Relaxed structures: Pm-3m RbCaF3(100) on P212121 As2O5(100)

4 cells of RbCaF3(100) on 1 of As2O5(100), with [001] along [010]; the film is strained by −2.5% and −4.5% in the plane and +1.5% along its normal. The learned potential PET-MAD placed the film on the substrate, for up to three pairs of terminations. DFT then relaxed up to 6 Å on each side of the interface, with the rest of the substrate held and the rest of the film rigid, and the same atoms of each slab alone.

The interface (32 As, 20 Ca, 60 F, 80 O and 20 Rb atoms), relaxed in r2SCAN+rVV10:
212
Lattice="8.477 0 0 0 8.6553 0 0 0 56" pbc="T T F"
O 7.435 2.002 7.292
As 2.834 0.745 7.487
O 1.712 1.996 8.09
O 4.303 1.399 8.325
As 0.009 1.765 8.476
O 2.445 8.08 8.631
O 0.004 0.091 8.985
O 6.372 4.115 9.45
O 4.939 3.959 9.475
O 5.036 6.598 9.573
As 4.605 2.241 9.77
O 0.029 2.788 9.86
As 1.27 7.916 9.948
O 6.098 1.767 10.381
O 8.32 7.013 10.548
O 2.282 6.561 10.565
O 3.285 2.226 10.815
As 4.028 6.773 10.805
As 7.109 3.267 10.935
O 1.482 0.466 11.137
O 4.093 8.481 11.205
O 8.382 4.468 11.57
O 5.803 3.841 12.024
As 8.205 6.095 11.993
As 2.973 0.867 12.106
O 7.619 2.04 12.151
O 4.104 5.807 12.232
O 6.595 6.437 12.406
O 1.949 2.167 12.903
O 4.442 1.444 13.009
O 0.915 6.415 13.13
As 5.521 5.169 13.216
As 0.323 1.861 13.313
O 2.675 8.29 13.372
O 0.039 0.206 13.572
O 4.277 4.122 14.056
O 6.922 4.696 14.265
As 4.519 2.456 14.355
O 5.162 6.545 14.441
As 1.291 7.803 14.383
O 0.182 2.88 14.624
O 6.151 2.177 14.774
O 2.326 6.505 15.171
O 8.294 7.207 15.321
O 3.315 2.217 15.505
As 7.186 3.476 15.563
As 3.958 6.784 15.591
O 1.555 0.368 15.681
O 4.2 8.449 15.89
O 8.438 4.534 16.373
O 5.794 3.959 16.582
As 2.948 0.852 16.701
As 8.197 6.199 16.672
O 7.553 2.111 16.758
O 4.056 5.776 16.942
O 6.565 6.478 17.092
O 1.912 2.151 17.489
O 4.421 1.448 17.639
O 0.924 6.438 17.823
As 0.28 1.872 17.909
As 5.529 5.18 17.88
O 2.683 8.287 17.999
O 0.039 0.206 18.207
O 4.277 4.122 18.691
O 6.922 4.696 18.9
As 4.519 2.456 18.99
As 1.291 7.803 19.018
O 5.162 6.545 19.076
O 0.182 2.88 19.26
O 6.151 2.177 19.41
O 2.326 6.505 19.806
O 8.294 7.207 19.956
O 3.315 2.217 20.14
As 7.186 3.476 20.198
As 3.958 6.784 20.226
O 1.555 0.368 20.316
O 4.2 8.449 20.525
O 8.412 4.53 21.005
O 5.797 3.953 21.223
As 8.208 6.199 21.306
As 2.958 0.81 21.358
O 7.528 2.138 21.447
O 4.039 5.755 21.554
O 6.574 6.463 21.76
O 1.868 2.062 22.161
O 4.343 1.439 22.387
O 0.986 6.312 22.41
As 0.26 1.619 22.466
As 5.471 5.181 22.485
O 2.714 8.117 22.486
O 0.003 8.638 22.63
O 4.309 4.073 23.318
O 6.929 4.71 23.548
As 1.373 7.711 23.618
As 4.45 2.416 23.77
O 5.115 6.478 23.77
O 6.173 2.146 23.977
O 0.156 2.42 24.011
O 2.382 6.181 24.408
O 8.244 6.999 24.428
As 7.305 3.395 24.537
O 1.627 0.16 24.801
As 3.944 6.444 25.016
O 3.627 2.174 25.146
O 0.185 4.323 25.4
As 8.428 5.986 25.715
O 4.333 4.886 25.919
O 6.483 3.345 26.137
O 4.089 7.558 26.191
O 6.722 6.069 26.289
As 5.725 4.778 26.934
O 0.771 6.501 27.029
Ca 2.819 2.486 27.345
F 5.012 3.456 27.971
F 0.811 2.227 28.161
F 2.631 4.61 28.21
F 5.143 5.921 28.19
Ca 2.813 6.946 28.214
Ca 7.198 2.287 28.272
F 7.114 4.593 28.269
F 6.653 0.26 28.45
F 3.154 0.546 28.433
Ca 7.501 6.957 28.553
F 0.945 7.106 29.48
F 7.234 2.546 30.453
Rb 1.135 4.586 30.536
F 3.396 6.824 30.471
Rb 1.182 0.732 30.622
F 3.159 2.622 30.589
F 6.884 6.733 30.587
Rb 5.024 0.399 30.684
Rb 5.078 4.649 30.76
F 3.07 0.401 32.799
F 7.309 0.401 32.799
F 0.951 2.565 32.799
Ca 3.07 2.565 32.799
F 5.189 2.565 32.799
Ca 7.309 2.565 32.799
F 3.07 4.729 32.799
F 7.309 4.729 32.799
F 0.951 6.893 32.799
Ca 3.07 6.893 32.799
F 5.189 6.893 32.799
Ca 7.309 6.893 32.799
Rb 0.951 0.401 35.052
Rb 5.189 0.401 35.052
F 3.07 2.565 35.052
F 7.309 2.565 35.052
Rb 0.951 4.729 35.052
Rb 5.189 4.729 35.052
F 3.07 6.893 35.052
F 7.309 6.893 35.052
F 3.07 0.401 37.304
F 7.309 0.401 37.304
F 0.951 2.565 37.304
Ca 3.07 2.565 37.304
F 5.189 2.565 37.304
Ca 7.309 2.565 37.304
F 3.07 4.729 37.304
F 7.309 4.729 37.304
F 0.951 6.893 37.304
Ca 3.07 6.893 37.304
F 5.189 6.893 37.304
Ca 7.309 6.893 37.304
Rb 0.951 0.401 39.557
Rb 5.189 0.401 39.557
F 3.07 2.565 39.557
F 7.309 2.565 39.557
Rb 0.951 4.729 39.557
Rb 5.189 4.729 39.557
F 3.07 6.893 39.557
F 7.309 6.893 39.557
F 3.07 0.401 41.81
F 7.309 0.401 41.81
F 0.951 2.565 41.81
Ca 3.07 2.565 41.81
F 5.189 2.565 41.81
Ca 7.309 2.565 41.81
F 3.07 4.729 41.81
F 7.309 4.729 41.81
F 0.951 6.893 41.81
Ca 3.07 6.893 41.81
F 5.189 6.893 41.81
Ca 7.309 6.893 41.81
Rb 0.945 0.398 44.038
Rb 5.184 0.398 44.038
Rb 0.945 4.726 44.038
Rb 5.184 4.726 44.038
F 3.069 2.566 44.055
F 7.308 2.566 44.055
F 3.069 6.894 44.055
F 7.308 6.894 44.055
F 3.063 0.4 46.286
F 7.301 0.4 46.286
F 0.946 2.556 46.292
Ca 3.065 2.563 46.316
F 5.185 2.556 46.292
Ca 7.304 2.563 46.316
F 3.063 4.727 46.286
F 7.301 4.727 46.286
F 0.946 6.884 46.292
Ca 3.065 6.891 46.316
F 5.185 6.884 46.292
Ca 7.304 6.891 46.316
Rb 0.948 0.401 48.403
Rb 5.187 0.401 48.403
Rb 0.948 4.728 48.403
Rb 5.187 4.728 48.403
F 3.07 2.568 48.554
F 7.309 2.568 48.554
F 3.07 6.896 48.554
F 7.309 6.896 48.554

The strained slab of Pm-3m RbCaF3(100) alone (20 Ca, 60 F and 20 Rb atoms), relaxed in r2SCAN+rVV10:
100
Lattice="8.477 0 0 0 8.6553 0 0 0 33.6" pbc="T T F"
F 3.929 2.53 6.646
F 8.168 3.313 6.623
F 8.167 6.858 6.643
F 3.929 7.641 6.615
Ca 1.809 2.918 6.786
Ca 6.05 2.918 6.788
Ca 1.812 7.246 6.786
Ca 6.046 7.246 6.787
F 1.466 0.755 6.895
F 6.391 0.755 6.899
F 2.152 5.082 6.898
F 5.706 5.082 6.903
Rb 3.93 0.756 8.951
F 1.806 2.916 8.99
F 6.053 2.916 8.991
Rb 8.171 5.082 8.95
F 1.816 7.246 8.989
F 6.043 7.246 8.99
Rb 8.169 0.748 9.07
Rb 3.931 5.074 9.073
F 1.813 0.751 11.245
F 6.051 0.751 11.245
Ca 1.813 2.915 11.245
F 3.932 2.915 11.245
Ca 6.051 2.915 11.245
F 8.171 2.915 11.245
F 1.813 5.079 11.245
F 6.051 5.079 11.245
Ca 1.813 7.242 11.245
F 3.932 7.242 11.245
Ca 6.051 7.242 11.245
F 8.171 7.242 11.245
Rb 3.932 0.751 13.497
Rb 8.171 0.751 13.497
F 1.813 2.915 13.497
F 6.051 2.915 13.497
Rb 3.932 5.079 13.497
Rb 8.171 5.079 13.497
F 1.813 7.242 13.497
F 6.051 7.242 13.497
F 1.813 0.751 15.75
F 6.051 0.751 15.75
Ca 1.813 2.915 15.75
F 3.932 2.915 15.75
Ca 6.051 2.915 15.75
F 8.171 2.915 15.75
F 1.813 5.079 15.75
F 6.051 5.079 15.75
Ca 1.813 7.242 15.75
F 3.932 7.242 15.75
Ca 6.051 7.242 15.75
F 8.171 7.242 15.75
Rb 3.932 0.751 18.003
Rb 8.171 0.751 18.003
F 1.813 2.915 18.003
F 6.051 2.915 18.003
Rb 3.932 5.079 18.003
Rb 8.171 5.079 18.003
F 1.813 7.242 18.003
F 6.051 7.242 18.003
F 1.813 0.751 20.255
F 6.051 0.751 20.255
Ca 1.813 2.915 20.255
F 3.932 2.915 20.255
Ca 6.051 2.915 20.255
F 8.171 2.915 20.255
F 1.813 5.079 20.255
F 6.051 5.079 20.255
Ca 1.813 7.242 20.255
F 3.932 7.242 20.255
Ca 6.051 7.242 20.255
F 8.171 7.242 20.255
Rb 3.926 0.747 22.483
Rb 8.165 0.747 22.483
F 1.812 2.916 22.501
F 6.05 2.916 22.501
Rb 3.926 5.075 22.483
Rb 8.165 5.075 22.483
F 1.812 7.244 22.501
F 6.05 7.244 22.501
F 1.806 0.749 24.732
F 6.044 0.749 24.732
F 3.927 2.906 24.738
F 8.166 2.906 24.738
F 1.806 5.077 24.732
F 6.044 5.077 24.732
F 3.927 7.233 24.738
F 8.166 7.233 24.738
Ca 1.808 2.913 24.761
Ca 6.046 2.913 24.761
Ca 1.808 7.24 24.761
Ca 6.046 7.24 24.761
Rb 3.929 0.75 26.848
Rb 8.168 0.75 26.848
Rb 3.929 5.078 26.848
Rb 8.168 5.078 26.848
F 1.813 2.918 27
F 6.051 2.918 27
F 1.813 7.245 27
F 6.051 7.245 27

The interface (32 As, 20 Ca, 60 F, 80 O and 20 Rb atoms), relaxed in r2SCAN+rVV10:
212
Lattice="8.477 0 0 0 8.6553 0 0 0 56" pbc="T T F"
O 7.46 2.212 7.148
O 1.593 1.236 8.043
O 4.351 1.168 8.095
O 1.888 8.498 8.243
As 8.322 1.661 8.382
As 5.561 5.019 8.415
O 4.284 3.909 9.011
O 8.014 0.108 9.108
As 4.475 2.191 9.32
O 4.971 6.494 9.369
O 6.882 4.634 9.49
O 0.086 2.736 9.715
As 1.028 7.979 9.742
O 6.08 2.087 9.981
O 2.28 6.628 9.996
O 8.324 6.819 10.327
O 3.3 2.152 10.602
As 3.882 6.777 10.617
As 7.144 3.337 10.706
O 1.429 0.397 10.986
O 4.11 8.427 10.965
O 8.43 4.377 11.581
O 5.777 3.91 11.75
As 8.202 6.02 11.834
As 2.971 0.901 11.855
O 7.524 2.022 11.932
O 4.021 5.786 11.975
O 6.591 6.431 12.19
O 1.916 2.174 12.66
O 4.447 1.439 12.773
O 0.958 6.446 12.877
As 5.522 5.154 12.99
As 0.282 1.867 13.052
O 2.687 8.304 13.129
O 0.039 0.206 13.331
O 4.277 4.122 13.815
O 6.922 4.696 14.024
As 4.519 2.456 14.114
As 1.291 7.803 14.142
O 5.162 6.545 14.2
O 0.182 2.88 14.384
O 6.151 2.177 14.534
O 2.326 6.505 14.93
O 8.294 7.207 15.08
O 3.315 2.217 15.264
As 7.186 3.476 15.322
O 1.555 0.368 15.44
As 3.958 6.784 15.35
O 4.2 8.449 15.649
O 8.438 4.534 16.133
O 5.794 3.959 16.341
As 8.197 6.199 16.431
As 2.948 0.852 16.46
O 7.553 2.111 16.517
O 4.056 5.776 16.701
O 6.565 6.478 16.851
O 1.912 2.151 17.248
O 4.421 1.448 17.398
As 5.529 5.18 17.639
O 0.924 6.438 17.582
As 0.28 1.872 17.668
O 2.683 8.287 17.758
O 0.039 0.206 17.967
O 4.277 4.122 18.45
As 4.519 2.456 18.749
O 6.922 4.696 18.659
O 5.162 6.545 18.835
As 1.291 7.803 18.777
O 0.182 2.88 19.019
O 6.151 2.177 19.169
O 2.326 6.505 19.566
O 8.294 7.207 19.715
O 3.315 2.217 19.899
As 7.186 3.476 19.957
As 3.958 6.784 19.985
O 1.555 0.368 20.075
O 4.2 8.449 20.284
O 8.436 4.528 20.749
O 5.811 3.949 20.999
As 2.944 0.838 21.106
As 8.215 6.189 21.053
O 7.577 2.123 21.183
O 4.061 5.741 21.296
O 6.594 6.459 21.488
O 1.903 2.128 21.915
O 4.398 1.445 22.049
O 1.011 6.391 22.113
As 0.283 1.786 22.315
As 5.517 5.194 22.283
O 2.716 8.249 22.361
O 0.087 0.133 22.54
O 4.313 4.09 23.119
O 6.923 4.718 23.34
As 4.582 2.425 23.402
O 5.141 6.543 23.426
As 1.351 7.697 23.388
O 6.227 2.172 23.687
O 0.207 2.667 23.787
O 2.425 6.418 24.128
O 8.357 7.096 24.216
As 7.3 3.508 24.521
O 1.645 0.301 24.643
O 3.577 2.155 24.73
As 4.032 6.582 24.729
O 4.252 8.26 25.113
O 0.062 4.563 25.323
As 2.977 0.713 25.73
As 8.322 6.246 25.708
O 4.333 5.515 25.933
O 6.577 3.119 25.958
O 6.821 6.55 26.335
O 1.183 6.661 26.568
F 3.858 2.556 27.903
F 3.842 7.779 28.031
Ca 5.994 2.962 28.341
F 1.482 0.823 28.436
Ca 5.961 7.23 28.452
Ca 1.815 3.011 28.556
F 6.176 0.78 28.679
F 8.141 3.217 28.682
Ca 1.787 7.274 28.664
F 5.72 5.079 28.884
F 2.034 5.118 29.049
F 8.095 7.142 29.05
Rb 3.977 0.798 30.742
Rb 8.118 0.803 30.725
F 1.918 2.802 30.749
F 5.92 2.904 30.704
F 5.816 7.289 30.744
Rb 8.073 5.05 30.798
F 2.005 7.441 30.822
Rb 3.937 5.097 30.984
F 1.791 0.772 33.012
F 6.029 0.772 33.012
Ca 1.791 2.936 33.012
F 3.91 2.936 33.012
Ca 6.029 2.936 33.012
F 8.149 2.936 33.012
F 1.791 5.1 33.012
F 6.029 5.1 33.012
Ca 1.791 7.264 33.012
F 3.91 7.264 33.012
Ca 6.029 7.264 33.012
F 8.149 7.264 33.012
Rb 3.91 0.772 35.265
Rb 8.149 0.772 35.265
F 1.791 2.936 35.265
F 6.029 2.936 35.265
Rb 3.91 5.1 35.265
Rb 8.149 5.1 35.265
F 1.791 7.264 35.265
F 6.029 7.264 35.265
F 1.791 0.772 37.518
F 6.029 0.772 37.518
Ca 1.791 2.936 37.518
F 3.91 2.936 37.518
Ca 6.029 2.936 37.518
F 8.149 2.936 37.518
F 1.791 5.1 37.518
F 6.029 5.1 37.518
Ca 1.791 7.264 37.518
F 3.91 7.264 37.518
Ca 6.029 7.264 37.518
F 8.149 7.264 37.518
Rb 3.91 0.772 39.77
Rb 8.149 0.772 39.77
F 1.791 2.936 39.77
F 6.029 2.936 39.77
Rb 3.91 5.1 39.77
Rb 8.149 5.1 39.77
F 1.791 7.264 39.77
F 6.029 7.264 39.77
F 1.791 0.772 42.023
F 6.029 0.772 42.023
Ca 1.791 2.936 42.023
F 3.91 2.936 42.023
Ca 6.029 2.936 42.023
F 8.149 2.936 42.023
F 1.791 5.1 42.023
F 6.029 5.1 42.023
Ca 1.791 7.264 42.023
F 3.91 7.264 42.023
Ca 6.029 7.264 42.023
F 8.149 7.264 42.023
Rb 3.904 0.769 44.251
Rb 8.143 0.769 44.251
F 1.79 2.937 44.269
F 6.028 2.937 44.269
Rb 3.904 5.096 44.251
Rb 8.143 5.096 44.251
F 1.79 7.265 44.269
F 6.028 7.265 44.269
F 1.784 0.771 46.5
F 6.022 0.771 46.5
Ca 1.786 2.934 46.529
F 3.905 2.927 46.505
Ca 6.024 2.934 46.529
F 8.144 2.927 46.505
F 1.784 5.098 46.5
F 6.022 5.098 46.5
Ca 1.786 7.262 46.529
F 3.905 7.255 46.505
Ca 6.024 7.262 46.529
F 8.144 7.255 46.505
Rb 3.908 0.771 48.616
Rb 8.146 0.771 48.616
Rb 3.908 5.099 48.616
Rb 8.146 5.099 48.616
F 1.791 2.939 48.768
F 6.029 2.939 48.768
F 1.791 7.267 48.768
F 6.029 7.267 48.768

The interface (32 As, 20 Ca, 60 F, 80 O and 20 Rb atoms), relaxed in r2SCAN+rVV10:
212
Lattice="8.477 0 0 0 8.6553 0 0 0 56" pbc="T T F"
O 7.46 2.212 6.891
O 1.593 1.236 7.786
O 4.351 1.168 7.838
O 1.888 8.498 7.986
As 8.322 1.661 8.126
As 5.561 5.019 8.158
O 4.284 3.909 8.754
O 8.014 0.108 8.851
As 4.475 2.191 9.063
O 4.971 6.494 9.112
O 6.882 4.634 9.234
O 0.086 2.736 9.458
As 1.028 7.979 9.485
O 6.08 2.087 9.724
O 2.28 6.628 9.739
O 8.324 6.819 10.07
O 3.3 2.152 10.345
As 7.144 3.337 10.449
As 3.882 6.777 10.361
O 1.429 0.397 10.729
O 4.11 8.427 10.708
O 8.43 4.377 11.324
O 5.777 3.91 11.494
As 2.971 0.901 11.598
As 8.202 6.02 11.577
O 7.524 2.022 11.675
O 4.021 5.786 11.718
O 6.591 6.431 11.933
O 1.916 2.174 12.403
O 4.447 1.439 12.516
O 0.958 6.446 12.62
As 5.522 5.154 12.733
As 0.282 1.867 12.795
O 2.687 8.304 12.873
O 0.039 0.206 13.075
O 4.277 4.122 13.558
O 6.922 4.696 13.767
As 4.519 2.456 13.857
O 5.162 6.545 13.943
As 1.291 7.803 13.885
O 0.182 2.88 14.127
O 6.151 2.177 14.277
O 2.326 6.505 14.674
O 8.294 7.207 14.823
O 3.315 2.217 15.007
As 7.186 3.476 15.065
As 3.958 6.784 15.093
O 1.555 0.368 15.183
O 4.2 8.449 15.392
O 8.438 4.534 15.876
O 5.794 3.959 16.084
As 2.948 0.852 16.203
As 8.197 6.199 16.174
O 7.553 2.111 16.261
O 4.056 5.776 16.444
O 6.565 6.478 16.594
O 1.912 2.151 16.991
O 4.421 1.448 17.141
O 0.924 6.438 17.325
As 0.28 1.872 17.411
As 5.529 5.18 17.382
O 2.683 8.287 17.501
O 0.039 0.206 17.71
O 4.277 4.122 18.193
O 6.922 4.696 18.402
As 4.519 2.456 18.492
As 1.291 7.803 18.52
O 5.162 6.545 18.578
O 0.182 2.88 18.762
O 6.151 2.177 18.912
O 2.326 6.505 19.309
O 8.294 7.207 19.459
O 3.315 2.217 19.642
As 7.186 3.476 19.7
As 3.958 6.784 19.729
O 1.555 0.368 19.819
O 4.2 8.449 20.027
O 8.43 4.539 20.492
As 2.943 0.828 20.85
O 5.822 3.952 20.757
As 8.194 6.197 20.8
O 7.588 2.12 20.911
O 4.054 5.738 21.038
O 6.572 6.48 21.234
O 1.915 2.118 21.659
O 4.405 1.417 21.796
O 0.945 6.38 21.917
As 5.508 5.211 22.034
As 0.289 1.797 22.052
O 2.696 8.217 22.082
O 0.065 0.146 22.288
O 4.316 4.082 22.849
As 4.637 2.427 23.114
O 6.926 4.769 23.093
As 1.326 7.714 23.135
O 5.087 6.547 23.19
O 6.279 2.199 23.387
O 0.252 2.732 23.49
O 2.368 6.452 23.927
O 8.355 7.195 24.067
O 1.658 0.368 24.327
As 7.351 3.555 24.256
O 3.676 2.134 24.476
As 3.991 6.524 24.511
O 4.213 8.174 25.029
O 0.113 4.614 25.057
As 2.957 0.751 25.425
As 8.313 6.277 25.525
O 4.233 5.37 25.63
O 6.646 3.101 25.677
O 6.784 6.489 26.123
O 1.169 6.654 26.459
Rb 5.864 4.394 28.115
Rb 1.855 4.196 28.238
Rb 6.006 8.528 28.208
F 3.824 1.88 28.32
F 8.266 1.864 28.372
F 8.178 6.252 28.407
F 3.854 6.544 28.422
Rb 1.742 8.467 28.599
F 4.348 4.175 30.52
F 6.002 6.876 30.549
F 5.989 1.426 30.585
Ca 3.886 2.007 30.575
Ca 8.095 2.009 30.594
F 1.753 2.528 30.604
F 7.547 4.154 30.591
F 1.753 5.806 30.598
Ca 3.884 6.341 30.636
Ca 8.099 6.292 30.663
F 0.076 8.473 30.765
F 3.395 8.502 30.808
F 8.098 2.027 32.869
F 3.884 2.051 32.86
Rb 1.754 4.142 32.932
Rb 5.969 4.134 32.945
F 3.888 6.27 32.881
F 8.092 6.269 32.888
Rb 5.981 8.497 32.898
Rb 1.736 8.505 33.002
F 1.744 1.992 35.127
Ca 3.864 1.992 35.127
F 5.983 1.992 35.127
Ca 8.102 1.992 35.127
F 3.864 4.155 35.127
F 8.102 4.155 35.127
F 1.744 6.319 35.127
Ca 3.864 6.319 35.127
F 5.983 6.319 35.127
Ca 8.102 6.319 35.127
F 3.864 8.483 35.127
F 8.102 8.483 35.127
F 3.864 1.992 37.38
F 8.102 1.992 37.38
Rb 1.744 4.155 37.38
Rb 5.983 4.155 37.38
F 3.864 6.319 37.38
F 8.102 6.319 37.38
Rb 1.744 8.483 37.38
Rb 5.983 8.483 37.38
F 1.744 1.992 39.632
Ca 3.864 1.992 39.632
F 5.983 1.992 39.632
Ca 8.102 1.992 39.632
F 3.864 4.155 39.632
F 8.102 4.155 39.632
F 1.744 6.319 39.632
Ca 3.864 6.319 39.632
F 5.983 6.319 39.632
Ca 8.102 6.319 39.632
F 3.864 8.483 39.632
F 8.102 8.483 39.632
F 3.864 1.992 41.885
F 8.102 1.992 41.885
Rb 1.744 4.155 41.885
Rb 5.983 4.155 41.885
F 3.864 6.319 41.885
F 8.102 6.319 41.885
Rb 1.744 8.483 41.885
Rb 5.983 8.483 41.885
F 1.744 1.992 44.137
Ca 3.864 1.992 44.137
F 5.983 1.992 44.137
Ca 8.102 1.992 44.137
F 3.864 4.155 44.137
F 8.102 4.155 44.137
F 1.744 6.319 44.137
Ca 3.864 6.319 44.137
F 5.983 6.319 44.137
Ca 8.102 6.319 44.137
F 3.864 8.483 44.137
F 8.102 8.483 44.137
F 3.859 1.99 46.393
F 8.097 1.99 46.393
Rb 1.743 4.158 46.382
Rb 5.982 4.158 46.382
F 3.859 6.317 46.393
F 8.097 6.317 46.393
Rb 1.743 8.486 46.382
Rb 5.982 8.486 46.382
F 3.861 4.153 48.344
F 8.1 4.153 48.344
F 3.861 8.481 48.344
F 8.1 8.481 48.344
Ca 3.864 1.99 48.604
Ca 8.103 1.99 48.604
Ca 3.864 6.317 48.604
Ca 8.103 6.317 48.604
F 1.745 1.985 48.995
F 5.983 1.985 48.995
F 1.745 6.312 48.995
F 5.983 6.312 48.995

The strained slab of Pm-3m RbCaF3(100) alone (20 Ca, 60 F and 20 Rb atoms), relaxed in r2SCAN+rVV10:
100
Lattice="8.477 0 0 0 8.6553 0 0 0 34.56" pbc="T T F"
F 3.848 1.955 6.976
F 8.072 1.96 6.976
Rb 1.717 4.129 7.003
Rb 5.964 4.112 7.026
F 3.837 6.292 6.976
F 8.086 6.285 6.976
Rb 1.726 8.441 7.026
Rb 5.96 8.452 7.005
F 1.722 1.413 9.245
Ca 3.841 1.958 9.213
Ca 8.081 1.956 9.214
F 0.101 4.12 9.234
F 3.339 4.121 9.229
F 5.961 5.74 9.244
Ca 3.843 6.284 9.213
Ca 8.079 6.285 9.214
F 4.339 8.449 9.239
F 7.578 8.448 9.233
F 5.961 2.494 9.253
F 1.722 6.819 9.252
F 3.841 1.961 11.477
F 8.084 1.958 11.478
F 3.846 6.285 11.477
F 8.08 6.284 11.478
Rb 1.725 4.125 11.558
Rb 5.968 4.122 11.558
Rb 1.736 8.449 11.554
Rb 5.965 8.45 11.562
F 1.728 1.959 13.733
Ca 3.847 1.959 13.733
F 5.966 1.959 13.733
Ca 8.085 1.959 13.733
F 3.847 4.123 13.733
F 8.085 4.123 13.733
F 1.728 6.287 13.733
Ca 3.847 6.287 13.733
F 5.966 6.287 13.733
Ca 8.085 6.287 13.733
F 3.847 8.451 13.733
F 8.085 8.451 13.733
F 3.847 1.959 15.985
F 8.085 1.959 15.985
Rb 1.728 4.123 15.985
Rb 5.966 4.123 15.985
F 3.847 6.287 15.985
F 8.085 6.287 15.985
Rb 1.728 8.451 15.985
Rb 5.966 8.451 15.985
F 1.728 1.959 18.238
Ca 3.847 1.959 18.238
F 5.966 1.959 18.238
Ca 8.085 1.959 18.238
F 3.847 4.123 18.238
F 8.085 4.123 18.238
F 1.728 6.287 18.238
Ca 3.847 6.287 18.238
F 5.966 6.287 18.238
Ca 8.085 6.287 18.238
F 3.847 8.451 18.238
F 8.085 8.451 18.238
F 3.847 1.959 20.491
F 8.085 1.959 20.491
Rb 1.728 4.123 20.491
Rb 5.966 4.123 20.491
F 3.847 6.287 20.491
F 8.085 6.287 20.491
Rb 1.728 8.451 20.491
Rb 5.966 8.451 20.491
F 1.728 1.959 22.743
Ca 3.847 1.959 22.743
F 5.966 1.959 22.743
Ca 8.085 1.959 22.743
F 3.847 4.123 22.743
F 8.085 4.123 22.743
F 1.728 6.287 22.743
Ca 3.847 6.287 22.743
F 5.966 6.287 22.743
Ca 8.085 6.287 22.743
F 3.847 8.451 22.743
F 8.085 8.451 22.743
F 3.842 1.957 24.999
F 8.081 1.957 24.999
Rb 1.726 4.126 24.988
Rb 5.965 4.126 24.988
F 3.842 6.285 24.999
F 8.081 6.285 24.999
Rb 1.726 8.454 24.988
Rb 5.965 8.454 24.988
F 3.844 4.121 26.949
F 8.083 4.121 26.949
F 3.844 8.448 26.949
F 8.083 8.448 26.949
Ca 3.847 1.957 27.21
Ca 8.086 1.957 27.21
Ca 3.847 6.285 27.21
Ca 8.086 6.285 27.21
F 1.728 1.952 27.601
F 5.967 1.952 27.601
F 1.728 6.28 27.601
F 5.967 6.28 27.601
